Relaxed structures from a DFT study of an O vacancy near the interface of Al2O3 on 4H-SiC(0001)

They can include metastable forms and reference structures, such as a clean host or a free molecule. Learned potentials proposed many of the starting structures, and made any amorphous part.

A periodic cell (Al50C75H4O80Si75, charge +2), relaxed in r2SCAN:
284
Lattice="11.0974 0 0 -0.4268 11.0892 0 0.2194 0.2714 24.2736" pbc="T T T"
C 8.175 0.798 0.117
C 10.316 3.08 0.23
C 7.307 3.744 0.221
C 4.275 4.439 0.174
C 6.484 6.657 0.232
C 0.434 8.202 0.207
C 5.585 9.629 0.175
C 0.058 0.089 0.291
C 5.169 1.518 0.305
C 3.428 7.507 0.271
C 8.675 8.915 0.263
C 2.585 10.476 0.276
C 2.207 2.336 0.37
C 1.284 5.237 0.38
C 9.454 5.977 0.428
Si 6.479 0.267 0.801
Si 8.599 2.52 0.801
Si 5.6 3.269 0.845
Si 4.737 6.186 0.77
Si 6.889 8.401 0.797
Si 0.452 1.839 0.885
Si 7.726 5.447 0.912
Si 1.701 7.013 0.87
Si 3.92 9.204 0.894
Si 0.869 9.895 0.882
Si 8.998 10.683 0.855
Si 3.486 1.072 0.976
Si 2.63 4.054 1.001
Si 9.909 7.697 0.993
Si 10.698 4.74 1.065
C 6.462 0.296 2.721
C 8.59 2.52 2.73
C 4.729 6.222 2.707
C 6.9 8.437 2.716
C 3.465 1.058 2.82
C 0.483 1.803 2.778
C 5.594 3.267 2.75
C 2.609 4.024 2.846
C 7.725 5.469 2.795
C 1.743 6.966 2.775
C 9.873 7.704 2.845
C 3.883 9.2 2.769
C 0.907 9.923 2.773
C 9.016 10.667 2.753
C 10.708 4.74 2.891
Si 1.748 0.557 3.413
Si 9.859 1.302 3.395
Si 6.883 2.026 3.367
Si 3.905 2.789 3.433
Si 8.986 4.232 3.44
Si 6.011 4.993 3.392
Si 3.04 5.758 3.416
Si 8.152 7.201 3.413
Si 5.179 7.944 3.357
Si 2.18 8.689 3.408
Si 10.29 9.439 3.416
Si 7.308 10.16 3.376
Si 4.336 10.908 3.405
Si 0.902 3.51 3.463
Si 0.053 6.477 3.465
C 1.749 0.555 5.303
C 9.856 1.3 5.298
C 6.871 2.028 5.281
C 3.893 2.779 5.317
C 0.902 3.51 5.339
C 8.996 4.242 5.329
C 6.012 4.993 5.295
C 3.037 5.743 5.311
C 0.048 6.47 5.342
C 8.149 7.205 5.31
C 5.17 7.943 5.271
C 2.18 8.685 5.303
C 10.287 9.435 5.305
C 7.3 10.158 5.28
C 4.318 10.904 5.294
Si 6.45 0.301 5.91
Si 3.461 1.048 5.915
Si 0.466 1.783 5.931
Si 8.567 2.52 5.934
Si 5.604 3.269 5.924
Si 2.613 4.014 5.936
Si 10.709 4.741 5.95
Si 7.718 5.482 5.937
Si 4.744 6.226 5.928
Si 1.756 6.964 5.945
Si 9.857 7.707 5.934
Si 6.869 8.437 5.922
Si 3.893 9.175 5.913
Si 0.898 9.916 5.921
Si 9.001 10.661 5.917
C 6.438 0.295 7.802
C 3.457 1.049 7.801
C 0.463 1.78 7.815
C 8.558 2.521 7.835
C 5.603 3.271 7.821
C 2.609 4.01 7.826
C 10.705 4.738 7.838
C 7.725 5.484 7.832
C 4.744 6.221 7.828
C 1.75 6.952 7.835
C 9.857 7.707 7.819
C 6.864 8.434 7.82
C 3.886 9.172 7.811
C 0.897 9.907 7.806
C 8.997 10.658 7.808
Si 8.131 0.786 8.439
Si 5.173 1.541 8.419
Si 2.173 2.283 8.419
Si 10.27 3.007 8.444
Si 3.459 7.447 8.448
Si 0.467 8.184 8.45
Si 8.569 8.932 8.444
Si 2.601 10.41 8.415
Si 10.713 11.136 8.424
Si 7.296 3.776 8.482
Si 4.32 4.493 8.454
Si 1.316 5.225 8.461
Si 9.43 5.987 8.461
Si 6.452 6.708 8.475
Si 5.59 9.662 8.456
C 8.107 0.774 10.345
C 5.166 1.543 10.302
C 2.169 2.288 10.322
C 10.252 2.993 10.338
C 9.444 6.004 10.345
C 8.565 8.937 10.331
C 2.599 10.421 10.311
C 10.715 11.123 10.315
C 7.296 3.789 10.432
C 4.314 4.48 10.366
C 1.307 5.205 10.376
C 6.455 6.7 10.379
C 3.447 7.439 10.352
C 0.48 8.179 10.36
C 5.576 9.652 10.38
Si 3.45 1.067 10.855
Si 0.458 1.767 10.893
Si 8.541 2.491 10.907
Si 2.601 3.995 10.938
Si 1.741 6.919 10.948
Si 3.858 9.166 10.919
Si 0.909 9.908 10.932
Si 8.992 10.654 10.904
Si 6.397 0.287 10.977
Si 5.586 3.247 10.983
Si 10.671 4.73 10.975
Si 4.747 6.215 10.964
Si 9.858 7.729 10.964
Si 6.868 8.423 11.016
Si 7.777 5.54 11.071
H 0.491 1.72 12.375
O 3.515 1.14 12.538
H 4.687 6.191 12.462
O 6.182 0.355 12.649
O 8.426 2.37 12.585
O 2.713 3.969 12.627
O 10.545 4.673 12.569
O 1.839 6.871 12.624
O 9.784 7.923 12.629
O 6.926 8.311 12.623
O 3.694 9.291 12.583
O 0.948 9.783 12.605
O 9.093 10.744 12.551
O 5.523 3.077 12.674
O 8.018 5.7 12.722
Al 4.124 10.996 13.361
Al 3.837 2.74 13.601
Al 8.142 7.468 13.568
Al 2.134 8.465 13.586
Al 10.178 9.5 13.646
Al 9.563 1.084 13.729
Al 6.888 2.233 13.71
Al 9.284 4.138 13.682
Al 2.551 5.382 13.877
O 10.284 2.664 14.19
O 10.469 11.172 14.446
O 4.966 1.511 14.598
O 7.628 3.739 14.582
O 8.783 8.917 14.627
O 8.02 1.076 14.724
O 2.078 1.66 14.704
O 3.86 4.253 14.735
O 2.926 7.047 14.703
O 0.652 8.953 14.749
O 3.059 10.156 14.681
Al 1.11 10.981 14.772
O 1.23 4.561 14.917
Al 0.744 2.788 14.97
O 9.636 5.212 15.167
O 7.595 6.895 15.248
Al 7.732 5.17 15.652
Al 0.097 5.506 15.898
Al 8.178 8.489 16.222
Al 3.788 9.484 16.193
Al 4.774 1.427 16.345
Al 7.88 0.927 16.445
Al 4.316 4.405 16.417
Al 2.766 7.106 16.447
O 0.904 6.932 16.494
O 11.15 2.379 16.622
Al 0.383 8.675 16.574
O 0.722 10.678 16.573
O 6.079 4.588 16.68
O 4.581 7.978 16.796
O 6.385 1.776 16.897
O 2.319 8.825 16.903
O 7.435 10.308 16.98
O 3.944 2.787 17.139
O 9.735 8.593 17.123
O 3.746 11.012 17.054
O 3.122 5.526 17.256
O 8.498 4.747 17.4
Al 0.363 0.905 17.506
O 8.627 2.244 17.589
Al 7.024 3.336 17.624
Al 10.04 3.467 17.608
O 0.168 4.79 17.586
O 7.323 7.511 17.71
Al 1.958 10.412 17.901
Al 5.636 7.758 18.233
O 1.939 1.061 18.347
Al 1.739 5.183 18.413
Al 8.567 6.388 18.358
O 9.817 11.235 18.54
Al 3.257 2.18 18.649
O 0.613 9.075 18.617
Al 7.109 10.281 18.751
O 5.547 9.46 18.906
Al 9.928 9.045 18.976
O 10.459 2.725 19.231
O 2.223 3.567 19.168
O 6.299 3.524 19.315
O 9.816 7.179 19.32
O 4.641 1.229 19.449
Al 9.227 1.359 19.406
O 2.728 10.004 19.378
O 7.446 0.836 19.501
O 5.352 6.476 19.537
O 8.228 9.304 19.615
O 1.647 6.447 19.668
Al 4.33 10.502 19.677
O 8.114 5.521 19.805
Al 1.778 8.417 19.865
Al 6.456 5.159 20.019
Al 0.878 2.872 20.141
Al 5.958 2.106 20.415
O 3.364 8.12 20.616
Al 9.449 6.298 20.913
O 10.225 9.671 20.93
O 1.495 1.396 20.996
Al 4.415 6.918 21.138
O 9.659 1.121 21.188
O 0.627 4.218 21.198
Al 1.502 5.825 21.44
Al 8.537 9.197 21.427
O 4.533 10.337 21.428
O 4.42 2.604 21.548
O 1.371 9.139 21.529
Al 10.771 11.308 21.492
O 3.406 5.474 21.593
O 11.03 6.881 21.701
O 8.298 7.41 21.696
O 7.232 2.357 21.758
O 6.43 5.164 21.82
O 5.755 7.903 21.856
O 7.281 10.384 21.938
O 9.239 4.721 22.023
Al 2.971 1.467 22.113
Al 3.037 9.355 22.05
Al 8.285 0.958 22.384
Al 7.662 3.969 22.54
Al 0.009 8.53 22.546
Al 5.774 9.623 22.492
Al 3.94 4.081 22.623
Al 6.909 6.812 22.59
Al 10.822 4.238 22.768
O 2.768 10.985 23.015
O 0.418 0.377 23.138
O 3.527 8.022 23.102
O 9.377 9.17 23.115
O 2.606 2.837 23.162
O 1.212 5.285 23.22
H 5.366 1.78 23.483
H 9.719 6.3 23.614

A periodic cell (Al50C75H4O80Si75, charge +2), relaxed in r2SCAN:
284
Lattice="11.0974 0 0 -0.4268 11.0892 0 0.2194 0.2714 24.2736" pbc="T T T"
C 8.177 0.791 0.119
C 10.319 3.073 0.231
C 7.31 3.735 0.226
C 4.276 4.43 0.171
C 6.485 6.649 0.236
C 0.431 8.197 0.2
C 5.588 9.622 0.179
C 0.057 0.081 0.29
C 5.17 1.509 0.304
C 3.428 7.496 0.258
C 8.67 8.905 0.275
C 2.583 10.469 0.276
C 2.209 2.328 0.367
C 1.284 5.23 0.378
C 9.455 5.969 0.431
Si 6.482 0.26 0.802
Si 8.602 2.512 0.803
Si 5.601 3.261 0.844
Si 4.737 6.177 0.766
Si 6.888 8.391 0.805
Si 0.454 1.831 0.882
Si 7.728 5.439 0.915
Si 1.699 7.007 0.864
Si 3.92 9.194 0.888
Si 0.868 9.886 0.881
Si 8.998 10.674 0.857
Si 3.487 1.064 0.974
Si 2.631 4.047 0.997
Si 9.91 7.689 0.994
Si 10.7 4.733 1.065
C 6.465 0.287 2.722
C 8.593 2.511 2.732
C 4.73 6.213 2.706
C 6.901 8.426 2.722
C 3.467 1.047 2.82
C 0.485 1.793 2.778
C 5.596 3.258 2.751
C 2.611 4.015 2.845
C 7.727 5.46 2.8
C 1.745 6.957 2.773
C 9.877 7.693 2.848
C 3.884 9.188 2.766
C 0.908 9.912 2.773
C 9.018 10.657 2.756
C 10.71 4.731 2.893
Si 1.749 0.545 3.412
Si 9.861 1.291 3.394
Si 6.885 2.017 3.367
Si 3.906 2.779 3.431
Si 8.989 4.223 3.442
Si 6.012 4.984 3.393
Si 3.042 5.749 3.414
Si 8.156 7.191 3.417
Si 5.181 7.933 3.359
Si 2.181 8.679 3.408
Si 10.293 9.428 3.418
Si 7.311 10.15 3.378
Si 4.338 10.896 3.402
Si 0.904 3.5 3.461
Si 0.056 6.468 3.467
C 1.75 0.54 5.304
C 9.857 1.287 5.297
C 6.874 2.017 5.28
C 3.896 2.767 5.316
C 0.905 3.498 5.339
C 9 4.232 5.333
C 6.015 4.984 5.298
C 3.041 5.733 5.313
C 0.054 6.459 5.348
C 8.156 7.194 5.316
C 5.174 7.931 5.274
C 2.185 8.673 5.306
C 10.291 9.423 5.309
C 7.304 10.146 5.282
C 4.322 10.889 5.293
Si 6.454 0.288 5.908
Si 3.465 1.033 5.908
Si 0.466 1.768 5.925
Si 8.57 2.509 5.934
Si 5.607 3.258 5.921
Si 2.615 4.004 5.934
Si 7.722 5.471 5.94
Si 4.747 6.217 5.933
Si 9.864 7.696 5.942
Si 6.875 8.425 5.925
Si 3.898 9.16 5.916
Si 0.9 9.9 5.926
Si 9.004 10.648 5.918
Si 10.714 4.729 5.953
Si 1.762 6.953 5.95
C 6.443 0.282 7.8
C 3.463 1.032 7.79
C 0.461 1.763 7.808
C 8.562 2.508 7.836
C 5.607 3.259 7.816
C 2.611 3.999 7.825
C 10.712 4.727 7.846
C 7.731 5.472 7.836
C 4.747 6.211 7.838
C 1.761 6.94 7.846
C 9.867 7.693 7.832
C 6.871 8.421 7.826
C 3.893 9.155 7.819
C 0.9 9.886 7.816
C 9 10.644 7.81
Si 8.136 0.773 8.438
Si 5.178 1.529 8.411
Si 2.173 2.262 8.394
Si 10.274 2.994 8.444
Si 4.326 4.48 8.45
Si 2.607 10.394 8.412
Si 10.715 11.12 8.425
Si 7.299 3.764 8.482
Si 1.323 5.219 8.467
Si 9.434 5.975 8.468
Si 6.458 6.695 8.479
Si 3.464 7.435 8.47
Si 0.479 8.16 8.473
Si 8.577 8.919 8.452
Si 5.598 9.651 8.458
C 8.113 0.761 10.343
C 5.17 1.532 10.291
C 2.163 2.258 10.28
C 10.256 2.981 10.341
C 8.575 8.923 10.341
C 2.605 10.405 10.303
C 10.719 11.104 10.316
C 7.295 3.776 10.432
C 4.316 4.465 10.361
C 1.32 5.196 10.395
C 9.451 5.992 10.354
C 6.465 6.686 10.384
C 3.459 7.43 10.396
C 0.501 8.143 10.405
C 5.588 9.644 10.381
Si 3.451 1.055 10.824
Si 0.462 1.75 10.885
Si 8.54 2.479 10.904
Si 2.602 3.95 10.879
Si 3.875 9.172 10.932
Si 0.917 9.891 10.93
Si 8.996 10.642 10.915
Si 6.402 0.283 10.975
Si 5.583 3.233 10.989
Si 10.678 4.718 10.977
Si 4.763 6.195 10.98
Si 1.776 6.89 11.027
Si 9.863 7.717 10.991
Si 6.875 8.411 11.018
Si 7.785 5.524 11.073
H 0.51 1.72 12.366
O 3.495 1.152 12.501
H 4.722 6.147 12.475
O 6.177 0.374 12.643
O 8.412 2.362 12.576
O 2.652 3.847 12.565
O 10.577 4.683 12.576
O 6.924 8.297 12.624
O 3.72 9.354 12.589
O 0.956 9.769 12.593
O 9.094 10.748 12.561
O 5.499 3.076 12.672
O 8.043 5.675 12.727
O 9.78 7.923 12.655
O 1.954 6.79 12.772
Al 4.105 11.048 13.341
Al 3.752 2.682 13.613
Al 8.144 7.492 13.59
Al 2.145 8.639 13.632
Al 9.541 1.112 13.72
Al 6.87 2.248 13.705
Al 9.258 4.193 13.667
Al 2.401 5.185 13.722
Al 10.18 9.524 13.688
O 10.238 2.703 14.192
O 10.488 11.244 14.427
O 4.949 1.527 14.584
O 7.611 3.756 14.568
O 8.76 8.95 14.642
O 2.891 10.343 14.598
O 8.007 1.086 14.724
O 2.09 1.777 14.651
O 3.778 4.318 14.672
O 0.592 8.994 14.763
Al 1.126 11.072 14.783
O 1.169 4.572 14.885
O 3.179 7.801 14.881
Al 0.688 2.801 14.973
O 9.611 5.255 15.155
O 7.572 6.915 15.253
Al 7.698 5.184 15.646
Al 0.07 5.547 15.884
Al 3.677 9.31 15.963
Al 8.168 8.504 16.243
Al 4.787 1.371 16.334
Al 7.891 0.927 16.448
Al 4.29 4.398 16.362
O 0.964 6.944 16.394
Al 2.805 7.157 16.508
O 11.155 2.392 16.63
O 6.052 4.574 16.636
Al 0.403 8.702 16.6
O 0.746 10.737 16.571
O 6.386 1.761 16.892
O 3.778 10.903 16.92
O 4.517 7.938 16.964
O 2.273 8.866 16.979
O 7.462 10.315 16.999
O 3.952 2.77 17.089
O 9.738 8.571 17.12
O 3.092 5.505 17.197
O 8.468 4.754 17.385
Al 0.395 0.925 17.54
O 8.624 2.261 17.584
Al 7.005 3.338 17.604
Al 10.032 3.483 17.603
O 0.15 4.826 17.562
O 7.309 7.516 17.734
Al 2.094 10.485 17.814
O 2 1.102 18.319
Al 5.627 7.772 18.308
Al 1.733 5.193 18.396
Al 8.533 6.368 18.364
Al 3.297 2.224 18.642
O 0.574 9.04 18.636
O 9.837 11.278 18.559
Al 7.128 10.297 18.768
Al 9.926 8.983 18.978
O 5.581 9.478 18.965
O 10.467 2.76 19.228
O 2.232 3.59 19.156
O 6.281 3.524 19.298
O 9.795 7.14 19.319
O 4.669 1.223 19.408
Al 9.24 1.387 19.41
O 2.707 10.062 19.371
O 7.46 0.861 19.511
O 5.353 6.47 19.587
O 8.252 9.314 19.622
O 1.662 6.452 19.654
Al 4.328 10.49 19.691
O 8.102 5.487 19.812
Al 1.791 8.46 19.832
Al 6.442 5.144 20.04
Al 0.892 2.883 20.136
Al 5.988 2.085 20.387
O 3.392 8.16 20.579
Al 9.44 6.278 20.916
O 1.493 1.4 20.989
O 10.229 9.657 20.974
O 9.666 1.137 21.19
O 0.633 4.221 21.197
Al 4.398 6.94 21.164
Al 1.494 5.836 21.429
Al 8.536 9.191 21.439
O 4.53 10.359 21.446
O 4.412 2.597 21.525
O 1.383 9.121 21.521
Al 10.77 11.311 21.486
O 3.398 5.484 21.601
O 11.02 6.874 21.695
O 8.29 7.4 21.687
O 7.233 2.357 21.758
O 6.429 5.153 21.84
O 5.755 7.914 21.873
O 7.284 10.39 21.935
O 9.241 4.71 22.028
Al 3.036 9.361 22.048
Al 2.974 1.463 22.103
Al 8.291 0.961 22.384
Al 7.663 3.963 22.547
Al 0 8.538 22.526
Al 5.779 9.634 22.495
Al 3.938 4.078 22.613
Al 6.905 6.809 22.593
Al 10.827 4.233 22.767
O 2.754 10.982 23.016
O 0.408 0.363 23.136
O 3.52 8.006 23.083
O 9.357 9.149 23.13
O 2.61 2.829 23.159
O 1.21 5.284 23.22
H 5.367 1.772 23.482
H 9.721 6.295 23.616

A periodic cell (Al50C75H4O80Si75, charge +2), relaxed in r2SCAN:
284
Lattice="11.0974 0 0 -0.4268 11.0892 0 0.2194 0.2714 24.2736" pbc="T T T"
C 8.173 0.804 0.154
C 7.319 3.761 0.226
C 4.291 4.462 0.2
C 3.409 7.53 0.225
C 5.571 9.655 0.179
C 0.05 0.136 0.32
C 5.18 1.548 0.336
C 10.297 3.075 0.262
C 1.257 5.22 0.335
C 6.468 6.683 0.261
C 0.426 8.216 0.251
C 8.672 8.933 0.306
C 2.615 10.512 0.31
C 2.217 2.35 0.373
C 9.451 6 0.421
Si 6.48 0.288 0.821
Si 8.594 2.525 0.826
Si 4.73 6.215 0.775
Si 1.689 7.013 0.84
Si 6.882 8.43 0.809
Si 0.46 1.86 0.916
Si 5.615 3.294 0.869
Si 7.727 5.472 0.912
Si 3.917 9.225 0.902
Si 0.876 9.932 0.866
Si 9.003 10.707 0.893
Si 3.498 1.102 1.007
Si 2.629 4.07 0.99
Si 10.681 4.749 1.049
Si 9.904 7.713 1.018
C 6.472 0.323 2.738
C 8.598 2.548 2.749
C 4.734 6.26 2.71
C 6.909 8.47 2.727
C 3.481 1.096 2.843
C 0.501 1.845 2.801
C 5.611 3.302 2.767
C 2.619 4.061 2.84
C 7.738 5.503 2.798
C 1.755 6.987 2.756
C 3.895 9.222 2.773
C 0.919 9.961 2.767
C 9.028 10.697 2.782
C 10.717 4.772 2.882
C 9.884 7.731 2.863
Si 1.764 0.593 3.421
Si 9.876 1.335 3.407
Si 6.895 2.055 3.382
Si 3.918 2.828 3.438
Si 9 4.266 3.443
Si 6.025 5.032 3.395
Si 3.052 5.793 3.414
Si 8.165 7.235 3.423
Si 5.192 7.978 3.368
Si 2.189 8.719 3.397
Si 10.308 9.471 3.424
Si 7.321 10.191 3.393
Si 4.349 10.937 3.413
Si 0.916 3.552 3.464
Si 0.067 6.506 3.461
C 1.775 0.594 5.308
C 9.881 1.34 5.304
C 6.893 2.066 5.289
C 3.916 2.824 5.319
C 0.928 3.557 5.338
C 9.021 4.285 5.331
C 6.039 5.039 5.298
C 3.063 5.788 5.311
C 0.078 6.514 5.341
C 8.176 7.248 5.321
C 5.198 7.985 5.279
C 2.206 8.727 5.296
C 10.316 9.475 5.314
C 7.325 10.196 5.293
C 4.344 10.942 5.3
Si 6.477 0.339 5.919
Si 3.489 1.089 5.913
Si 0.495 1.827 5.922
Si 8.592 2.561 5.932
Si 5.628 3.313 5.921
Si 2.639 4.062 5.931
Si 10.737 4.787 5.943
Si 7.748 5.527 5.942
Si 4.773 6.272 5.931
Si 1.785 7.012 5.944
Si 9.888 7.75 5.941
Si 6.897 8.478 5.935
Si 3.921 9.216 5.916
Si 0.928 9.957 5.923
Si 9.027 10.702 5.92
C 6.479 0.34 7.81
C 3.497 1.097 7.796
C 0.503 1.833 7.803
C 8.593 2.566 7.826
C 5.638 3.322 7.812
C 2.645 4.066 7.818
C 10.748 4.793 7.827
C 7.769 5.535 7.837
C 4.785 6.275 7.831
C 1.794 7.016 7.835
C 9.9 7.757 7.834
C 6.903 8.481 7.835
C 3.929 9.224 7.814
C 0.938 9.959 7.81
C 9.031 10.707 7.808
Si 0.076 0.1 8.405
Si 8.171 0.835 8.448
Si 5.216 1.59 8.411
Si 2.219 2.336 8.398
Si 10.306 3.062 8.41
Si 4.359 4.549 8.442
Si 1.36 5.294 8.444
Si 2.648 10.457 8.419
Si 7.333 3.824 8.468
Si 9.479 6.035 8.465
Si 6.495 6.756 8.484
Si 3.507 7.507 8.456
Si 0.513 8.243 8.465
Si 8.61 8.985 8.456
Si 5.632 9.711 8.475
C 5.22 1.599 10.283
C 2.224 2.349 10.303
C 10.297 3.058 10.294
C 8.62 8.998 10.34
C 2.658 10.474 10.313
C 10.752 11.193 10.29
C 8.159 0.832 10.363
C 7.339 3.838 10.395
C 4.357 4.544 10.351
C 1.367 5.299 10.351
C 9.517 6.046 10.366
C 6.516 6.745 10.397
C 3.515 7.511 10.356
C 0.536 8.258 10.39
C 5.636 9.704 10.405
Si 3.519 1.118 10.838
Si 0.502 1.834 10.792
Si 8.586 2.558 10.893
Si 2.645 4.076 10.89
Si 10.765 4.771 10.929
Si 0.955 10.004 10.915
Si 9.044 10.715 10.938
Si 6.443 0.347 10.992
Si 5.626 3.306 10.957
Si 4.796 6.272 10.963
Si 1.82 7.015 10.98
Si 9.91 7.792 10.974
Si 6.935 8.469 11.04
Si 3.923 9.23 10.975
Si 7.839 5.562 11.053
H 0.529 1.834 12.305
O 3.582 1.169 12.509
H 4.712 6.224 12.467
O 8.505 2.528 12.565
O 5.538 3.174 12.616
O 2.617 4.082 12.586
O 10.79 4.506 12.555
O 1.987 7.011 12.637
O 9.819 7.974 12.623
O 7.034 8.313 12.64
O 3.8 9.356 12.642
O 0.955 10.075 12.585
O 9.192 10.816 12.582
O 6.224 0.439 12.652
O 8.171 5.639 12.694
Al 4.166 11.049 13.453
Al 3.854 2.856 13.621
Al 9.216 4.162 13.632
Al 8.256 7.493 13.603
Al 6.891 2.248 13.691
Al 0.878 3.44 13.687
Al 10.281 9.546 13.684
Al 9.718 1.167 13.791
Al 2.224 8.658 13.787
Al 2.717 5.671 13.858
Al 1.743 0.408 13.96
O 2.103 2.17 14.201
O 10.398 2.778 14.209
O 11.133 0.179 14.401
O 5.147 1.713 14.549
O 2.708 10.489 14.463
O 8.106 1.063 14.607
O 7.617 3.76 14.556
O 0.533 8.662 14.585
O 3.952 4.41 14.653
O 1.294 4.887 14.661
O 8.919 8.922 14.73
O 3.023 7.221 14.777
O 9.64 5.302 15.02
O 7.564 6.912 15.194
Al 7.725 5.178 15.643
Al 0.094 5.408 15.823
Al 8.084 8.452 16.239
Al 8.23 0.85 16.327
Al 5.302 1.439 16.289
Al 0.141 8.503 16.31
Al 4.375 4.344 16.366
Al 2.726 7.124 16.51
O 4.672 10.851 16.469
O 0.86 6.821 16.601
O 6.105 4.601 16.739
O 2.162 8.909 16.726
O 9.788 1.688 16.789
O 6.898 1.93 16.932
O -0.004 10.207 16.948
O 7.618 10.232 16.949
O 4.122 2.609 16.995
O 3.085 5.376 17.138
Al 3.845 9.504 17.07
O 4.336 7.806 17.204
O 8.565 4.825 17.294
O 9.586 8.04 17.259
O 0.24 4.365 17.354
Al 11.023 0.681 17.668
Al 9.922 3.301 17.74
O 7.186 7.473 17.654
Al 7.122 3.526 17.866
O 1.823 0.831 18.033
Al 1.495 10.088 17.972
Al 1.781 4.85 18.238
Al 8.642 6.551 18.217
Al 3.238 1.905 18.376
Al 5.621 7.703 18.399
O 3.137 10.062 18.634
O 8.555 2.906 18.83
Al 7.305 10.235 18.754
O 9.413 10.96 18.814
O 5.654 9.458 18.87
O 10.859 2.195 18.994
O 2.325 3.309 19.042
O 0.612 8.927 19.031
Al 9.873 8.981 19.173
O 4.626 1.231 19.399
O 6.056 3.605 19.388
O 9.898 6.975 19.506
O 7.331 0.718 19.618
Al 9.118 1.387 19.632
O 7.827 5.677 19.628
O 1.638 5.979 19.6
Al 4.472 10.558 19.596
O 5.142 6.562 19.722
O 8.113 8.987 19.711
Al 1.302 7.69 20.039
Al 1.045 2.637 20.093
Al 6.225 5.216 20.07
Al 5.962 2.102 20.389
O 2.922 8.179 20.641
Al 9.086 6.099 20.814
O 1.694 1.247 20.986
O 10.131 9.539 20.997
O 0.655 3.959 21.183
O 9.748 1.098 21.285
Al 4.169 7.108 21.272
O 4.434 10.267 21.335
Al 1.573 5.552 21.46
Al 8.476 9.095 21.512
O 4.507 2.589 21.601
O 0.543 7.13 21.581
Al -0.112 11.117 21.6
O 3.408 5.475 21.681
O 7.274 2.32 21.766
O 8.298 7.29 21.839
O 9.248 4.645 21.926
O 6.428 5.138 21.866
O 5.685 7.93 21.891
O 1.178 9.781 21.878
Al 2.879 9.478 22.038
O 7.271 10.35 21.988
Al 3.094 1.49 22.131
Al 8.348 0.92 22.428
Al 7.643 3.918 22.541
Al 5.709 9.665 22.487
Al 6.803 6.793 22.633
Al 0.048 8.582 22.614
Al 10.81 4.03 22.73
Al 4.034 4.071 22.655
O 3.45 8.071 23.029
O 2.965 11.079 23.095
O 0.281 0.678 23.192
O 2.653 2.857 23.167
O 1.105 5.191 23.192
O 9.377 9.167 23.169
H 5.386 1.807 23.516
H 9.715 6.308 23.604
